Relaxed structures from a DFT study of an O vacancy near the interface of amorphous La2O3 on amorphous SiO2

They can include metastable forms and reference structures, such as a clean host or a free molecule. Learned potentials proposed many of the starting structures, and made any amorphous part.

A reaction's end (H2La36O123Si35, charge +2), relaxed in r2SCAN:
196
Lattice="11 0 0 0 11 0 0 0 26.0342" pbc="T T T"
La 4.907 10.497 0.068
O 4.702 5.83 0.284
O 5.823 8.175 0.307
La 1.332 0.922 0.359
O 0.914 8.222 0.371
O 7.417 10.909 0.635
O 2.724 3.444 0.71
O 9.978 0.506 0.806
La 8.719 3.051 0.754
O 0.133 3.389 0.91
La 10.258 6.51 0.884
O 2.987 10.511 1.063
La 2.742 7.045 1.397
O 5.927 3.228 1.532
O 8.642 5.029 2.169
La 7.295 9.033 2.459
O 5.342 10.624 2.455
O 0.819 6.106 2.588
O 9.566 8.35 2.569
La 6.217 5.346 2.705
O 8.546 2.088 2.849
O 1.324 1.183 2.853
La 2.318 3.884 3.112
La 10.118 0.202 3.246
O 3.892 5.655 3.193
La 6.379 1.581 3.333
O 2.573 8.335 3.312
La 3.02 10.617 3.416
O 6.321 7.533 3.935
La 0.214 7.679 4.2
La 9.391 4.14 4.268
O 6.804 3.952 4.428
O 8.069 10.294 4.369
O 3.467 2.516 4.626
O 0.585 10.09 4.865
O 10.159 1.855 4.953
O 0.867 4.051 4.962
La 4.045 7.461 5.024
O 9.385 6.226 5.514
La 1.309 1.804 5.628
O 6.171 1.298 5.689
O 3.436 10.078 5.76
La 7.646 8.365 6.005
La 5.221 3.502 6.119
O 1.685 7.505 6.173
La 8.491 1 6.314
O 4.005 5.555 6.44
O 5.52 8.159 6.85
La 1.693 5.249 6.954
La 1.49 9.69 7.009
La 5.062 10.736 7.295
O 8.819 3.056 7.524
O 7.481 10.358 7.571
O 10.626 0.309 7.684
O 1.672 2.845 7.658
La 8.857 5.607 7.855
O 6.481 4.84 7.966
O 8.737 7.888 8.048
O 5.118 2.101 8.204
La 4.968 6.464 8.547
O 0.003 5.141 8.607
O 2.932 10.891 8.569
La 10.631 2.617 9.011
O 2.9 5.543 9.095
La 7.105 2.894 9.239
La 9.323 9.883 9.158
La 3.16 2.368 9.412
O 4.561 8.626 9.925
O 8.922 1.31 10.041
O 8.56 4.539 10.17
La 1.159 5.719 10.54
H 4.077 7.959 10.479
O 0.27 8.96 10.471
O 1.141 3.432 10.727
La 2.521 9.904 10.81
O 2.584 1.08 11.219
O 6.013 6.475 11.245
H 2.994 7.343 11.447
O 8.41 9.751 11.374
O 6.484 2.274 11.51
O 4.107 3.658 11.527
La 6.339 8.72 11.732
La 8.508 1.088 12.241
La 8.027 5.286 12.169
Si 5.349 3.025 12.374
O 4.821 10.412 12.361
La 10.263 8.747 12.624
La 1.951 2.567 12.741
O 10.598 6.231 12.664
La 4.347 5.918 12.881
O 10.987 1.36 13.016
O 1.903 5.067 13.111
O 1.515 9.605 13.08
O 5.985 4.28 13.183
O 8.815 3.29 13.253
O 8.141 7.623 13.319
O 4.612 1.952 13.383
Si 4.733 0.339 13.663
Si 0.538 5.593 13.83
O 5.678 7.638 13.921
O 9.494 10.588 14.02
O 3.339 0.091 14.457
Si 10.589 0.689 14.453
Si 2.046 10.107 14.509
O 6.11 0.172 14.552
O 10.786 4.375 14.617
Si 7.145 7.7 14.615
Si 9.458 3.403 14.724
O 0.929 6.752 14.934
O 0.878 0.023 15.214
O 9.943 1.954 15.292
O 3.517 6.272 15.413
O 2.512 8.807 15.364
O 7.363 9.057 15.475
O 7.493 6.481 15.624
O 8.312 4.016 15.71
Si 2.219 7.282 15.755
Si 6.702 10.46 15.902
O 5.661 4.735 16.164
Si 7.268 5.071 16.364
Si 4.249 5.369 16.621
O 7.792 0.389 16.663
O 5.455 10.221 16.901
O 3.135 4.251 16.974
O 2.083 7.253 17.366
O 0.955 2.889 17.716
O 4.487 6.383 17.858
Si 8.271 1.122 18.023
O 7.6 5.129 17.957
O 9.88 1.317 18.091
O 7.544 2.561 18.2
Si 2.366 3.511 18.196
Si 3.332 7.402 18.41
Si 5.178 9.856 18.447
O 3.897 8.89 18.5
O 3.374 2.345 18.665
Si 10.742 2.527 18.738
O 9.745 3.799 18.929
Si 8.125 3.912 18.896
O 6.502 9.129 19.084
O 4.832 0.208 19.27
O 7.866 0.301 19.344
O 1.951 4.534 19.392
Si 3.761 1.276 19.809
O 2.86 6.941 19.858
Si 7.585 9.888 20.034
O 0.38 2.14 20.184
O 2.438 0.489 20.306
O 9.018 9.169 20.307
O 7.587 4.064 20.416
Si 2.512 5.525 20.538
O 4.405 2.147 21.028
O 3.878 4.822 21.044
Si 1.091 0.982 21.071
O 0.026 10.787 21.176
O 0.343 8.194 21.253
Si 10.254 9.388 21.358
O 6.797 10.144 21.423
Si 4.396 3.537 21.847
O 1.509 5.91 21.765
Si 7.436 3.832 21.998
Si 1.351 7.459 22.29
O 2.888 8.047 22.316
O 5.862 3.857 22.421
O 1.6 1.558 22.502
O 8.004 2.381 22.491
O 8.129 5.033 22.819
O 9.578 9.406 22.82
Si 6.3 10.082 22.923
O 3.456 3.389 23.169
O 4.763 9.648 23.192
Si 3.872 8.33 23.545
O 6.372 0.548 23.62
Si 2.416 2.236 23.72
O 0.83 7.746 23.796
O 7.179 9.021 23.768
Si 7.556 1.658 23.88
O 4.871 7.134 23.975
Si 8.759 8.719 23.997
O 9.001 7.142 24.114
Si 8.32 5.673 24.287
O 8.803 0.862 24.563
O 1.293 3.028 24.624
O 0.945 10.333 24.739
O 3.328 1.384 24.755
O 7.001 2.718 24.941
O 3.03 8.662 24.908
Si 1.322 8.821 24.97
O 6.886 5.926 25.053
O 9.25 4.875 25.292
Si 5.594 6.858 25.427
O 9.156 9.339 25.442
La 4.867 3.553 25.596
O 1.35 5.55 25.878
Si 8.835 10.882 25.898
Si 1.329 3.969 26.009

A reaction's end (H2La36O123Si35, charge +2), relaxed in r2SCAN:
196
Lattice="11 0 0 0 11 0 0 0 26.0342" pbc="T T T"
La 4.937 10.505 0.037
O 4.712 5.824 0.278
O 5.809 8.178 0.3
La 1.353 0.9 0.361
O 0.931 8.21 0.353
O 7.442 10.883 0.623
O 2.761 3.4 0.7
O 10 0.483 0.824
La 8.751 3.023 0.775
O 0.175 3.376 0.916
La 10.296 6.477 0.876
O 3.014 10.48 1.038
La 2.777 7.086 1.388
O 5.99 3.243 1.518
O 8.706 4.976 2.198
O 9.522 8.255 2.524
La 7.3 9.026 2.463
O 5.36 10.652 2.451
O 0.902 6.123 2.555
La 6.291 5.343 2.677
O 1.365 1.111 2.888
O 8.568 2.07 2.899
La 2.32 3.917 3.087
O 3.948 5.641 3.2
La 10.144 0.157 3.284
La 6.388 1.607 3.346
O 2.701 8.331 3.351
La 3.085 10.59 3.388
O 6.333 7.515 3.958
La 0.141 7.598 4.222
La 9.399 4.065 4.326
O 6.811 3.989 4.437
O 8.045 10.253 4.39
O 3.52 2.656 4.623
O 0.865 4.084 4.932
O 0.394 9.872 4.852
O 10.232 1.783 5.005
La 4.067 7.284 5.001
O 9.395 6.177 5.548
La 1.438 1.775 5.631
O 6.22 1.34 5.689
O 3.085 10.75 5.853
La 7.591 8.389 6.033
La 5.24 3.523 6.135
O 1.724 7.459 6.121
La 8.525 0.951 6.341
O 3.958 5.512 6.544
O 5.425 8.204 6.848
La 1.624 5.237 6.905
La 1.437 9.598 7.035
La 4.995 10.789 7.28
O 8.752 3.046 7.483
O 7.434 10.361 7.616
O 1.645 2.847 7.686
O 10.65 0.206 7.788
La 8.761 5.595 7.872
O 8.694 7.88 8.05
O 6.346 4.87 8.116
O 5.022 2.054 8.225
O 10.958 5.218 8.546
O 3.2 9.883 8.6
La 4.87 6.564 8.702
La 10.59 2.636 9.066
La 7.079 2.852 9.239
O 2.873 5.461 9.236
La 9.306 9.832 9.209
La 3.202 2.908 9.447
O 8.877 1.289 10.054
O 8.707 4.407 10.11
La 0.938 5.871 10.483
O 0.262 8.679 10.532
O 1.056 3.566 10.709
La 2.624 9.871 10.833
O 2.582 1.217 10.908
O 6.313 6.477 11.004
O 4.015 7.916 11.13
O 8.441 9.758 11.43
O 6.537 2.497 11.554
O 4.123 3.797 11.569
La 6.319 8.671 11.759
La 8.053 5.26 12.103
La 8.467 1.092 12.277
H 2.323 7.644 12.253
O 4.975 10.607 12.262
Si 5.378 3.196 12.434
La 1.947 2.554 12.631
La 4.263 6.091 12.649
O 10.57 6.197 12.655
La 10.243 8.743 12.683
H 1.872 7.334 12.767
O 10.956 1.46 13.021
O 1.459 9.809 13.038
O 1.86 5.008 13.128
O 5.957 4.494 13.201
O 8.763 3.284 13.295
O 8.133 7.586 13.337
O 4.653 2.07 13.391
Si 4.809 0.448 13.613
Si 0.506 5.562 13.835
O 5.668 7.64 13.875
O 9.54 10.63 14.047
O 3.402 0.125 14.358
O 6.153 0.26 14.546
Si 10.608 0.764 14.463
Si 2.059 10.212 14.466
Si 7.119 7.688 14.613
O 10.714 4.421 14.675
Si 9.409 3.426 14.76
O 0.909 6.788 14.878
O 0.944 0.162 15.209
O 9.924 1.988 15.329
O 3.495 6.32 15.345
O 2.481 8.856 15.259
O 7.332 9.084 15.417
O 8.259 4.034 15.738
O 7.429 6.518 15.682
Si 2.207 7.332 15.691
Si 6.707 10.489 15.885
O 5.618 4.729 16.163
Si 7.212 5.086 16.384
Si 4.207 5.401 16.553
O 7.804 0.375 16.682
O 3.076 4.302 16.922
O 5.444 10.247 16.866
O 2.07 7.334 17.303
O 0.94 2.906 17.717
O 4.455 6.418 17.79
Si 8.272 1.127 18.035
O 7.547 5.134 17.979
O 9.879 1.327 18.108
O 7.535 2.561 18.202
Si 2.361 3.534 18.157
Si 3.316 7.438 18.358
Si 5.178 9.884 18.417
O 3.895 8.921 18.478
O 3.389 2.371 18.596
Si 10.731 2.551 18.743
O 9.726 3.819 18.919
Si 8.104 3.918 18.897
O 6.506 9.156 19.046
O 4.835 0.237 19.241
O 7.868 0.319 19.366
O 1.976 4.534 19.382
Si 3.759 1.313 19.758
O 2.847 6.958 19.804
Si 7.589 9.889 20.018
O 0.364 2.173 20.196
O 2.43 0.532 20.251
O 9.026 9.171 20.283
O 7.582 4.054 20.425
Si 2.529 5.546 20.51
Si 1.092 1 21.049
O 4.392 2.188 20.98
O 3.897 4.865 21.046
O 0.363 8.211 21.226
O 0.03 10.798 21.152
Si 10.264 9.395 21.332
O 6.798 10.107 21.412
O 1.521 5.926 21.735
Si 4.395 3.558 21.831
Si 7.437 3.821 22.006
Si 1.367 7.471 22.263
O 2.909 8.05 22.297
O 5.862 3.843 22.429
O 1.619 1.539 22.489
O 8.016 2.375 22.497
O 8.126 5.023 22.83
O 9.591 9.393 22.797
Si 6.328 10.055 22.92
O 3.455 3.387 23.151
O 4.788 9.637 23.204
Si 3.888 8.318 23.533
O 6.415 0.518 23.621
Si 2.436 2.217 23.706
O 0.843 7.752 23.771
O 7.205 8.987 23.759
Si 7.585 1.643 23.886
O 4.882 7.118 23.964
Si 8.79 8.7 23.983
O 9.036 7.122 24.116
Si 8.335 5.662 24.295
O 8.84 0.864 24.574
O 1.311 2.995 24.623
O 3.359 1.368 24.733
O 0.963 10.33 24.734
O 3.04 8.649 24.893
O 7.017 2.692 24.951
Si 1.337 8.815 24.953
O 6.906 5.936 25.067
O 9.251 4.851 25.302
Si 5.601 6.856 25.422
O 9.192 9.331 25.42
La 4.895 3.553 25.583
O 1.404 5.524 25.866
Si 8.866 10.865 25.896
Si 1.37 3.944 26.001

A reaction's end (H2La36O123Si35, charge +2), relaxed in r2SCAN:
196
Lattice="11 0 0 0 11 0 0 0 26.0342" pbc="T T T"
O 4.694 5.861 0.275
O 0.915 8.229 0.322
O 5.809 8.207 0.277
La 1.331 0.9 0.358
O 7.425 10.913 0.586
O 2.762 3.401 0.697
O 9.979 0.508 0.822
La 8.725 3.043 0.776
O 0.17 3.384 0.907
La 10.285 6.492 0.855
O 2.986 10.458 1.005
La 2.76 7.143 1.37
O 6.011 3.293 1.527
O 8.701 5.006 2.183
La 7.277 9.073 2.416
O 5.341 10.727 2.393
O 0.886 6.152 2.534
O 9.473 8.262 2.501
La 6.293 5.393 2.704
O 1.351 1.114 2.887
O 8.558 2.116 2.913
La 2.329 3.988 3.064
O 3.937 5.697 3.179
La 10.114 0.218 3.292
O 2.639 8.379 3.334
La 3.105 10.628 3.348
La 6.37 1.636 3.371
O 6.29 7.58 3.944
La 0.085 7.62 4.208
La 9.422 4.1 4.295
O 7.955 10.364 4.313
O 6.825 4.043 4.465
O 3.525 2.711 4.59
O 0.887 4.146 4.921
O 0.225 9.88 4.889
O 10.247 1.85 5.024
La 3.987 7.346 4.99
O 9.435 6.192 5.529
La 1.481 1.853 5.599
O 6.142 1.391 5.709
O 3.044 10.757 5.764
La 7.464 8.489 5.999
O 1.674 7.526 6.124
La 5.23 3.598 6.157
La 8.479 1.012 6.321
O 3.908 5.568 6.553
O 5.29 8.355 6.766
La 1.577 5.311 6.905
La 1.328 9.702 6.985
La 4.897 10.865 7.301
O 8.691 3.06 7.525
O 7.391 10.406 7.549
O 1.66 2.907 7.673
O 10.515 0.236 7.791
La 8.706 5.611 7.809
O 6.343 4.929 8.096
O 8.417 7.863 8.052
O 5 2.166 8.26
O 10.881 5.147 8.498
O 2.873 10.494 8.537
La 4.861 6.698 8.691
La 10.579 2.594 8.992
La 9.175 9.799 9.161
La 7.044 2.933 9.279
O 2.803 5.65 9.346
La 3.178 3.037 9.467
O 8.837 1.339 10.044
O 4.682 8.692 10.075
O 8.605 4.566 10.174
La 0.734 5.895 10.464
O 10.933 8.366 10.466
O 0.991 3.536 10.708
La 2.91 10.123 10.747
O 2.72 1.358 11.006
O 5.979 6.393 11.248
H 2.815 7.459 11.27
O 8.39 9.786 11.385
O 6.503 2.445 11.598
O 4.119 3.785 11.678
La 6.305 8.707 11.683
H 2.395 7.697 11.858
La 8.459 1.081 12.245
La 8.001 5.255 12.189
O 4.923 10.565 12.314
Si 5.354 3.108 12.507
La 1.876 2.64 12.647
La 10.202 8.706 12.621
O 10.522 6.193 12.741
La 4.344 5.942 12.864
O 1.609 9.52 12.93
O 0.014 1.287 12.953
O 1.9 5.151 13.054
O 8.853 3.273 13.266
O 5.962 4.356 13.347
O 8.115 7.589 13.31
O 4.612 2.007 13.464
Si 4.767 0.391 13.678
Si 0.544 5.578 13.843
O 5.648 7.663 13.918
O 9.445 10.598 13.998
O 3.35 0.042 14.38
Si 10.602 0.64 14.399
Si 2.079 10.025 14.386
O 6.128 0.2 14.574
O 10.881 4.295 14.605
Si 7.12 7.693 14.603
Si 9.516 3.372 14.727
O 0.935 6.709 14.972
O 0.877 10.884 15.101
O 2.571 8.731 15.242
O 10.015 1.915 15.268
O 3.547 6.212 15.412
O 7.362 9.05 15.462
O 7.465 6.468 15.61
O 8.389 4.022 15.714
Si 2.259 7.24 15.738
Si 6.72 10.456 15.907
O 5.707 4.676 16.216
Si 7.309 5.055 16.364
Si 4.291 5.326 16.627
O 7.812 0.374 16.676
O 5.464 10.219 16.897
O 3.169 4.22 16.986
O 2.13 7.277 17.345
O 0.988 2.854 17.713
O 4.519 6.364 17.847
Si 8.295 1.118 18.029
O 7.668 5.135 17.951
O 9.905 1.301 18.09
O 7.582 2.565 18.196
Si 2.396 3.477 18.2
Si 3.371 7.386 18.4
Si 5.213 9.845 18.444
O 3.941 8.87 18.517
O 3.404 2.315 18.674
Si 10.776 2.504 18.74
O 9.79 3.782 18.938
Si 8.172 3.914 18.894
O 6.553 9.123 19.049
O 4.872 0.188 19.282
O 7.887 0.311 19.358
O 1.969 4.502 19.391
Si 3.794 1.249 19.819
O 2.882 6.91 19.838
Si 7.623 9.878 20.014
O 0.418 2.113 20.182
O 2.473 0.455 20.309
O 9.061 9.165 20.268
O 7.627 4.073 20.411
Si 2.534 5.499 20.528
O 4.431 2.123 21.039
O 3.894 4.795 21.043
Si 1.128 0.957 21.072
O 0.372 8.177 21.211
O 0.057 10.769 21.187
Si 10.284 9.368 21.335
O 6.831 10.096 21.405
O 1.535 5.897 21.753
Si 4.422 3.517 21.851
Si 7.464 3.842 21.992
Si 1.379 7.451 22.255
O 2.914 8.046 22.279
O 5.89 3.852 22.409
O 1.644 1.54 22.497
O 8.041 2.398 22.49
O 8.135 5.053 22.818
O 9.591 9.359 22.789
Si 6.337 10.064 22.905
O 3.496 3.366 23.183
O 4.793 9.648 23.172
Si 3.89 8.332 23.512
O 6.423 0.535 23.587
Si 2.454 2.208 23.723
O 0.846 7.753 23.755
O 7.203 9.001 23.762
Si 7.588 1.66 23.87
O 4.883 7.135 23.95
Si 8.785 8.706 23.992
O 9.025 7.13 24.158
Si 8.321 5.668 24.297
O 8.846 0.881 24.553
O 1.324 2.993 24.623
O 0.948 10.346 24.704
O 3.362 1.345 24.752
O 7.006 2.699 24.938
O 3.035 8.673 24.863
Si 1.33 8.833 24.925
O 6.884 5.931 25.059
O 9.237 4.846 25.295
Si 5.593 6.878 25.413
O 9.193 9.356 25.417
La 4.905 3.592 25.607
O 1.407 5.529 25.86
Si 8.857 10.891 25.88
Si 1.37 3.949 25.998
La 4.91 10.545 26.03

A reaction's end (H2La36O123Si35, charge +2), relaxed in r2SCAN:
196
Lattice="11 0 0 0 11 0 0 0 26.0342" pbc="T T T"
O 5.796 8.205 0.241
O 4.706 5.847 0.261
O 0.92 8.219 0.3
La 1.366 0.867 0.387
O 7.454 10.919 0.546
O 2.791 3.35 0.724
O 10.004 0.492 0.817
La 8.751 3.023 0.777
O 0.205 3.386 0.94
La 10.334 6.463 0.858
O 3.02 10.411 1.007
La 2.799 7.21 1.358
O 6.095 3.275 1.517
O 8.753 4.973 2.228
La 7.304 9.045 2.313
O 5.391 10.722 2.331
O 0.948 6.166 2.519
O 9.489 8.223 2.486
La 6.325 5.348 2.716
O 1.38 0.993 2.932
O 8.655 2.117 2.93
La 2.321 4.074 3.059
O 3.954 5.725 3.122
La 10.142 0.147 3.303
O 2.651 8.425 3.345
La 3.222 10.631 3.35
La 6.475 1.549 3.395
O 6.332 7.557 3.883
O 7.914 10.425 4.148
La 9.416 4.02 4.309
La 0.047 7.53 4.253
O 6.881 3.994 4.473
O 3.528 2.767 4.591
O 0.859 4.244 4.938
O 10.323 1.808 5.031
La 4.008 7.334 4.966
O 10.858 9.71 5.071
La 1.57 1.876 5.572
O 9.262 6.386 5.574
O 6.219 1.344 5.725
La 7.573 8.37 5.845
O 2.961 10.772 5.781
O 1.685 7.483 6.121
La 5.289 3.534 6.175
La 8.565 0.921 6.323
O 4.032 5.561 6.484
O 5.354 8.393 6.624
La 1.727 5.291 6.949
La 1.287 9.669 6.993
La 4.956 10.698 7.417
O 8.802 2.995 7.523
O 7.507 10.268 7.458
O 1.722 2.856 7.691
La 8.786 5.529 7.821
O 10.48 0.118 7.916
O 6.454 4.805 8.047
O 7.781 7.568 8.179
O 5.058 2.045 8.302
O 10.993 5.179 8.504
La 5.409 6.879 8.599
O 2.852 10.354 8.571
La 10.634 2.493 9.011
La 9.041 9.692 9.185
La 7.098 2.868 9.269
O 2.944 5.563 9.274
La 3.236 2.885 9.493
O 5.14 9.07 9.755
O 8.816 1.288 10.047
H 3.092 6.22 9.996
O 8.689 4.536 10.192
O 10.616 8.127 10.429
La 0.63 5.848 10.566
O 1.023 3.474 10.705
La 3.054 9.99 10.749
O 2.732 1.242 11.017
O 5.943 6.489 11.145
H 2.845 7.28 11.142
O 8.406 9.81 11.427
O 6.494 2.521 11.588
O 4.062 3.792 11.666
La 6.345 8.748 11.691
La 7.954 5.263 12.166
La 8.451 1.107 12.265
O 4.955 10.575 12.341
Si 5.327 3.168 12.494
La 10.178 8.672 12.64
La 1.888 2.572 12.653
La 4.224 6.025 12.803
O 10.464 6.141 12.785
O 1.551 9.602 12.876
O 10.944 1.344 12.969
O 1.829 5.064 13.108
O 8.811 3.311 13.283
O 5.91 4.442 13.302
O 8.086 7.583 13.323
O 4.62 2.04 13.453
Si 4.761 0.425 13.685
Si 0.492 5.54 13.896
O 5.609 7.648 13.9
O 9.431 10.588 13.997
O 3.318 0.084 14.342
Si 2.041 10.067 14.336
Si 10.56 0.656 14.406
O 6.1 0.242 14.611
Si 7.071 7.683 14.603
O 10.807 4.308 14.711
Si 9.45 3.379 14.758
O 0.896 6.725 14.966
O 0.862 10.931 15.086
O 2.527 8.757 15.175
O 9.929 1.906 15.281
O 3.501 6.239 15.39
O 7.307 9.053 15.445
O 7.417 6.471 15.625
O 8.303 4.001 15.735
Si 2.223 7.277 15.713
Si 6.686 10.457 15.922
O 5.649 4.678 16.211
Si 7.246 5.056 16.373
Si 4.238 5.347 16.604
O 7.788 0.348 16.705
O 5.424 10.214 16.904
O 3.11 4.249 16.972
O 2.106 7.344 17.321
O 0.973 2.837 17.724
O 4.478 6.387 17.82
Si 8.276 1.115 18.044
O 7.613 5.133 17.961
O 9.886 1.3 18.1
O 7.558 2.559 18.205
Si 2.379 3.476 18.192
Si 3.338 7.407 18.389
Si 5.197 9.85 18.457
O 3.417 2.329 18.646
O 3.924 8.88 18.556
Si 10.753 2.507 18.747
O 9.765 3.789 18.918
Si 8.145 3.915 18.89
O 6.549 9.13 19.038
O 4.868 0.198 19.292
O 7.878 0.319 19.383
O 1.959 4.478 19.405
Si 3.789 1.271 19.806
O 2.84 6.899 19.813
Si 7.624 9.871 20.008
O 0.38 2.127 20.199
O 9.066 9.163 20.248
O 2.456 0.489 20.286
O 7.619 4.076 20.414
Si 2.519 5.493 20.525
O 4.42 2.144 21.029
Si 1.116 0.972 21.07
O 3.885 4.811 21.058
O 0.38 8.181 21.188
O 0.058 10.771 21.185
Si 10.288 9.367 21.317
O 6.836 10.063 21.404
O 1.521 5.894 21.749
Si 4.417 3.528 21.857
Si 7.462 3.834 21.992
Si 1.38 7.453 22.236
O 2.92 8.038 22.26
O 5.888 3.858 22.413
O 1.646 1.539 22.498
O 8.034 2.383 22.473
O 8.15 5.031 22.826
O 9.594 9.344 22.771
Si 6.354 10.034 22.905
O 3.501 3.356 23.194
O 4.807 9.629 23.174
Si 3.897 8.313 23.496
O 6.452 0.504 23.59
Si 2.464 2.19 23.729
O 0.845 7.761 23.733
O 7.217 8.965 23.756
Si 7.608 1.645 23.86
O 4.884 7.109 23.928
Si 8.802 8.685 23.98
O 9.053 7.112 24.155
Si 8.339 5.654 24.3
O 8.885 0.884 24.531
O 1.341 2.963 24.649
O 3.378 1.318 24.747
O 0.966 10.349 24.706
O 3.039 8.658 24.844
O 7.024 2.681 24.928
Si 1.336 8.83 24.907
O 6.901 5.931 25.054
O 9.246 4.834 25.309
Si 5.596 6.862 25.392
O 9.214 9.349 25.398
La 4.933 3.575 25.627
O 1.468 5.501 25.872
Si 8.893 10.89 25.854
Si 1.411 3.922 26.018
La 4.929 10.55 25.988

A reaction's end (H2La36O123Si35, charge +2), relaxed in r2SCAN:
196
Lattice="11 0 0 0 11 0 0 0 26.0342" pbc="T T T"
La 4.91 10.543 -0.001
O 4.692 5.86 0.274
O 0.915 8.227 0.323
O 5.811 8.204 0.279
La 1.331 0.9 0.357
O 7.424 10.911 0.587
O 2.76 3.402 0.693
O 9.978 0.506 0.823
La 8.723 3.04 0.776
O 0.167 3.38 0.905
La 10.283 6.49 0.854
O 2.986 10.457 1.006
La 2.758 7.137 1.37
O 6.006 3.293 1.528
O 8.701 5.005 2.18
La 7.278 9.074 2.42
O 5.34 10.725 2.398
O 0.884 6.148 2.534
O 9.475 8.263 2.503
La 6.297 5.393 2.705
O 1.351 1.118 2.882
O 8.553 2.112 2.913
La 2.34 3.979 3.061
O 3.941 5.696 3.18
La 10.115 0.219 3.291
O 2.637 8.373 3.333
La 6.362 1.64 3.374
La 3.098 10.624 3.35
O 6.293 7.58 3.947
La 0.095 7.625 4.203
La 9.433 4.098 4.29
O 7.961 10.357 4.324
O 6.829 4.048 4.467
O 3.538 2.697 4.58
O 0.901 4.132 4.916
O 0.252 9.891 4.877
O 10.248 1.849 5.023
La 3.988 7.345 4.99
O 9.47 6.173 5.53
La 1.484 1.85 5.598
O 6.147 1.393 5.713
O 3.054 10.754 5.766
La 7.46 8.497 6.003
O 1.678 7.527 6.123
La 5.232 3.601 6.157
La 8.479 1.014 6.322
O 3.903 5.565 6.552
O 5.288 8.354 6.771
La 1.57 5.31 6.899
La 1.333 9.703 6.984
La 4.898 10.868 7.306
O 8.694 3.061 7.527
O 7.39 10.408 7.553
O 1.661 2.907 7.67
O 10.518 0.236 7.789
La 8.71 5.61 7.804
O 8.438 7.867 8.041
O 6.344 4.934 8.092
O 5.001 2.17 8.261
O 10.881 5.144 8.499
O 2.872 10.498 8.538
La 4.857 6.698 8.692
La 10.581 2.593 8.991
La 9.18 9.801 9.161
La 7.045 2.937 9.279
O 2.802 5.649 9.347
La 3.177 3.039 9.466
O 8.839 1.341 10.044
O 4.679 8.693 10.076
O 8.602 4.572 10.173
La 0.734 5.896 10.464
O 10.937 8.371 10.468
O 0.991 3.538 10.708
La 2.907 10.123 10.748
O 2.719 1.359 11.005
O 5.977 6.395 11.247
H 2.811 7.461 11.28
O 8.39 9.786 11.385
O 6.503 2.445 11.598
O 4.119 3.786 11.676
La 6.303 8.709 11.684
H 2.392 7.7 11.867
La 8.459 1.082 12.245
La 8 5.256 12.189
O 4.921 10.565 12.315
Si 5.354 3.109 12.506
La 1.876 2.641 12.647
La 10.201 8.707 12.622
O 10.521 6.194 12.74
La 4.343 5.942 12.864
O 1.607 9.523 12.933
O 0.014 1.289 12.954
O 1.899 5.151 13.054
O 8.852 3.275 13.265
O 5.961 4.357 13.346
O 8.114 7.588 13.31
O 4.61 2.008 13.463
Si 4.765 0.392 13.678
Si 0.544 5.579 13.843
O 5.647 7.663 13.918
O 9.445 10.599 13.998
O 3.349 0.043 14.382
Si 10.602 0.642 14.4
Si 2.077 10.027 14.389
O 6.125 0.202 14.575
O 10.88 4.296 14.605
Si 7.119 7.694 14.603
Si 9.515 3.374 14.726
O 0.934 6.71 14.971
O 0.876 10.888 15.103
O 2.568 8.733 15.245
O 10.012 1.917 15.268
O 3.546 6.213 15.412
O 7.361 9.051 15.459
O 7.464 6.47 15.612
O 8.388 4.024 15.714
Si 2.257 7.241 15.738
Si 6.72 10.457 15.907
O 5.706 4.677 16.215
Si 7.308 5.056 16.364
Si 4.29 5.326 16.627
O 7.813 0.375 16.673
O 5.466 10.218 16.899
O 3.167 4.22 16.985
O 2.128 7.276 17.346
O 0.988 2.852 17.713
O 4.518 6.364 17.847
Si 8.295 1.117 18.027
O 7.666 5.134 17.952
O 9.905 1.3 18.089
O 7.581 2.564 18.195
Si 2.396 3.477 18.199
Si 3.37 7.386 18.401
Si 5.212 9.844 18.446
O 3.939 8.87 18.516
O 3.405 2.317 18.674
Si 10.775 2.503 18.739
O 9.789 3.781 18.936
Si 8.171 3.912 18.894
O 6.55 9.121 19.055
O 4.871 0.187 19.283
O 7.886 0.308 19.354
O 1.968 4.502 19.39
Si 3.793 1.249 19.818
O 2.882 6.91 19.838
Si 7.623 9.878 20.015
O 0.414 2.112 20.183
O 2.47 0.456 20.306
O 9.059 9.164 20.269
O 7.627 4.07 20.411
Si 2.532 5.498 20.528
O 4.429 2.122 21.04
O 3.893 4.794 21.042
Si 1.126 0.957 21.072
O 0.371 8.175 21.211
O 0.056 10.768 21.187
Si 10.283 9.367 21.336
O 6.833 10.104 21.407
O 1.533 5.895 21.753
Si 4.421 3.516 21.851
Si 7.463 3.839 21.992
Si 1.378 7.45 22.256
O 2.913 8.044 22.279
O 5.888 3.852 22.408
O 1.644 1.539 22.496
O 8.039 2.395 22.491
O 8.135 5.051 22.818
O 9.592 9.357 22.79
Si 6.336 10.064 22.906
O 3.495 3.366 23.183
O 4.792 9.647 23.169
Si 3.89 8.331 23.512
O 6.42 0.533 23.592
Si 2.453 2.207 23.722
O 0.845 7.751 23.756
O 7.202 8.999 23.76
Si 7.587 1.659 23.872
O 4.884 7.135 23.95
Si 8.783 8.704 23.992
O 9.023 7.128 24.158
Si 8.32 5.665 24.297
O 8.844 0.879 24.554
O 1.321 2.992 24.621
O 0.948 10.344 24.704
O 3.36 1.344 24.752
O 7.006 2.699 24.939
O 3.035 8.672 24.864
Si 1.33 8.831 24.926
O 6.883 5.928 25.059
O 9.236 4.844 25.295
Si 5.593 6.877 25.413
O 9.191 9.353 25.417
La 4.904 3.592 25.606
O 1.402 5.527 25.858
Si 8.856 10.889 25.881
Si 1.367 3.947 25.996
